Relaxed crystal structures

Hf3Se (R3m), relaxed in r2SCAN:
{"group": "R3m", "cell": {"a": 3.34, "c": 26.418}, "sites": [["Se", "3a", 0, 0, 0], ["Hf", "3a", 0, 0, 0.7405], ["Hf", "3a", 0, 0, 0.1679], ["Hf", "3a", 0, 0, 0.5938]]}

Hf2AsTe (R3m), relaxed in r2SCAN:
{"group": "R3m", "cell": {"a": 3.824, "c": 20.645}, "sites": [["Te", "3a", 0, 0, 0], ["Hf", "3a", 0, 0, 0.7647], ["As", "3a", 0, 0, 0.1689], ["Hf", "3a", 0, 0, 0.5719]]}

Hf2AsTe (R3m), relaxed in r2SCAN:
{"group": "R3m", "cell": {"a": 3.71, "c": 22.211}, "sites": [["As", "3a", 0, 0, 0], ["Hf", "3a", 0, 0, 0.7412], ["Te", "3a", 0, 0, 0.1679], ["Hf", "3a", 0, 0, 0.593]]}

LuHfAsSe (R3m), relaxed in r2SCAN:
{"group": "R3m", "cell": {"a": 3.904, "c": 19.264}, "sites": [["Se", "3a", 0, 0, 0], ["Hf", "3a", 0, 0, 0.7547], ["As", "3a", 0, 0, 0.4939], ["Lu", "3a", 0, 0, 0.2393]]}

Hf3Ti (R3m), relaxed in r2SCAN:
{"group": "R3m", "cell": {"a": 3.136, "c": 29.96}, "sites": [["Hf", "3a", 0, 0, 0], ["Hf", "3a", 0, 0, 0.7531], ["Ti", "3a", 0, 0, 0.1667], ["Hf", "3a", 0, 0, 0.581]]}

Hf3Zr (R3m), relaxed in r2SCAN:
{"group": "R3m", "cell": {"a": 3.201, "c": 30.744}, "sites": [["Hf", "3a", 0, 0, 0], ["Hf", "3a", 0, 0, 0.7492], ["Zr", "3a", 0, 0, 0.1663], ["Hf", "3a", 0, 0, 0.5843]]}

Hf3Hg (R3m), relaxed in r2SCAN:
{"group": "R3m", "cell": {"a": 3.216, "c": 29.536}, "sites": [["Hf", "3a", 0, 0, 0], ["Hf", "3a", 0, 0, 0.75], ["Hg", "3a", 0, 0, 0.1672], ["Hf", "3a", 0, 0, 0.5839]]}

Hf3Cd (R3m), relaxed in r2SCAN:
{"group": "R3m", "cell": {"a": 3.187, "c": 30.129}, "sites": [["Hf", "3a", 0, 0, 0], ["Hf", "3a", 0, 0, 0.7488], ["Cd", "3a", 0, 0, 0.1669], ["Hf", "3a", 0, 0, 0.5851]]}

Hf3Pb (R3m), relaxed in r2SCAN:
{"group": "R3m", "cell": {"a": 3.269, "c": 30.097}, "sites": [["Hf", "3a", 0, 0, 0], ["Hf", "3a", 0, 0, 0.7485], ["Pb", "3a", 0, 0, 0.1669], ["Hf", "3a", 0, 0, 0.5855]]}

Hf3Tl (R3m), relaxed in r2SCAN:
{"group": "R3m", "cell": {"a": 3.24, "c": 29.988}, "sites": [["Hf", "3a", 0, 0, 0], ["Hf", "3a", 0, 0, 0.7487], ["Tl", "3a", 0, 0, 0.167], ["Hf", "3a", 0, 0, 0.5854]]}

Hf3In (R3m), relaxed in r2SCAN:
{"group": "R3m", "cell": {"a": 3.215, "c": 30.034}, "sites": [["Hf", "3a", 0, 0, 0], ["Hf", "3a", 0, 0, 0.7491], ["In", "3a", 0, 0, 0.167], ["Hf", "3a", 0, 0, 0.5851]]}

Hf2ZrS (R3m), relaxed in r2SCAN:
{"group": "R3m", "cell": {"a": 3.312, "c": 25.897}, "sites": [["S", "3a", 0, 0, 0], ["Hf", "3a", 0, 0, 0.7363], ["Zr", "3a", 0, 0, 0.1681], ["Hf", "3a", 0, 0, 0.598]]}
